Relaxed structures: Mg3H2Cl4

One point defect at a time was put into Mg3H2Cl4: Mg vacancy (6-fold site); Mg vacancy (4-fold site); Cl vacancy. The perfect cell has 36 atoms. Its lattice was held, and the atoms relaxed.

A neutral Mg vacancy (6-fold site) in Mg3H2Cl4 (I4/mmm), 36-atom cell, spin-polarized, relaxed in PBEsol (Quantum ESPRESSO):
{"group": "Fmmm", "cell": {"a": 14.522, "b": 14.599, "c": 14.599}, "sites": [["Cl", "16m", 0, 0.1335, 0.1146], ["Cl", "16m", 0, 0.1365, 0.3811], ["Cl", "32p", 0.244, 0.113, 0.3689], ["H", "8g", 0.1041, 0, 0.5], ["H", "8g", 0.1217, 0, 0], ["H", "16l", 0.1274, 0.25, 0.25], ["Mg", "4a", 0, 0, 0], ["Mg", "8c", 0, 0.25, 0.25], ["Mg", "8d", 0.25, 0, 0.25], ["Mg", "8f", 0.25, 0.25, 0.25], ["Mg", "8g", 0.2409, 0, 0], ["Mg", "8h", 0, 0.2456, 0.5]]}

A neutral Mg vacancy (4-fold site) in Mg3H2Cl4 (I4/mmm), 36-atom cell, spin-polarized, relaxed in PBEsol (Quantum ESPRESSO):
{"group": "I4/mmm", "cell": {"a": 10.323, "c": 14.522}, "sites": [["Cl", "8i", 0, 0.273, 0], ["Cl", "8j", 0, 0.2303, 0.5], ["Cl", "16n", 0, 0.2684, 0.2573], ["H", "16m", 0.2448, 0.2448, 0.1257], ["Mg", "2b", 0, 0, 0.5], ["Mg", "4d", 0, 0.5, 0.25], ["Mg", "8f", 0.25, 0.25, 0.25], ["Mg", "8h", 0.2371, 0.2371, 0]]}
